Relaxed surfaces of KCdZn2B2O6F (P-31c)

Miller indices refer to the conventional cell with roughly a = 5.0 Å, c = 15.2 Å. A slab's termination, or an adsorbate's site, needn't be the most stable one. Unless it was free, the lattice is the bulk crystal's, which may come from another functional.

A (0001) slab (4 B, 2 Cd, 2 F, 2 K, 12 O and 4 Zn atoms), relaxed in r2SCAN with the first 9 atoms held:
26
Lattice="5.0252 0 0 -2.5126 4.3519 0 0 0 28.6435" pbc="T T F"
Cd 0 0 11.555
O -0.632 1.678 12.999
B 0 2.901 12.994
O 1.375 2.966 12.999
O -0.744 4.06 12.999
Zn 2.513 1.451 13.314
K 0 0 15.329
F 2.513 1.451 15.329
Zn 2.513 1.451 17.344
F 0 2.901 7.729
K 0 0 7.95
Zn 0 2.901 9.698
O 3.257 0.291 10.098
O 1.136 1.386 10.098
B 2.513 1.451 10.107
O 3.145 2.675 10.098
B 0 2.901 17.647
O 0.628 1.676 17.653
O -1.376 2.97 17.653
O 0.747 4.058 17.653
Cd 0 0 19.122
O 1.8 0.276 20.508
O 3.886 1.421 20.508
B 2.513 1.451 20.524
O 1.852 2.655 20.508
Zn 0 2.901 20.659

A (0001) slab (8 B, 4 Cd, 4 F, 4 K, 24 O and 8 Zn atoms), relaxed in r2SCAN:
52
Lattice="5.0252 0 0 0 8.7039 0 0 0 30.6581" pbc="T T F"
F 2.5 7.665 7.714
K 5.013 8.461 7.911
Zn 2.511 7.233 9.61
O 1.139 1.381 10.003
B 2.525 1.431 10.106
Zn 0.007 2.89 10.097
B 5.004 5.802 10.148
O 0.649 7.003 10.075
O 3.244 0.268 10.156
O 3.165 2.649 10.165
O 0.691 4.625 10.222
O 3.637 5.789 10.167
Cd 2.53 4.403 11.546
Cd 0.001 8.645 11.544
O 1.38 2.96 12.948
O 4.407 1.665 12.963
B 0.005 2.893 12.997
O 4.277 4.044 13.05
O 1.873 6.03 13.037
B 2.509 7.251 13.005
O 3.885 7.312 13.035
O 1.768 8.413 12.977
Zn 2.524 1.45 13.277
Zn 5.019 5.792 13.351
F 2.517 1.457 15.292
K 2.506 4.347 15.341
K 0.007 8.699 15.317
F 5.021 5.809 15.366
Zn 2.519 1.44 17.307
Zn 5.014 5.802 17.381
O 0.64 1.679 17.621
O 3.653 2.96 17.624
O 3.261 8.395 17.608
B 0.004 2.899 17.653
O 0.745 4.061 17.681
O 3.13 6.017 17.695
B 2.507 7.245 17.661
O 1.133 7.312 17.71
Cd 5.008 0.051 19.112
Cd 2.512 4.293 19.114
O 1.822 0.273 20.436
O 3.901 1.437 20.491
B 2.533 1.45 20.51
O 4.294 4.62 20.502
O 4.373 7.001 20.493
O 1.864 2.651 20.583
B 5.012 5.783 20.552
Zn 2.506 7.242 20.561
O 1.374 5.733 20.655
Zn 0.002 2.881 21.048
K 2.525 4.11 22.748
F 0.013 3.313 22.944
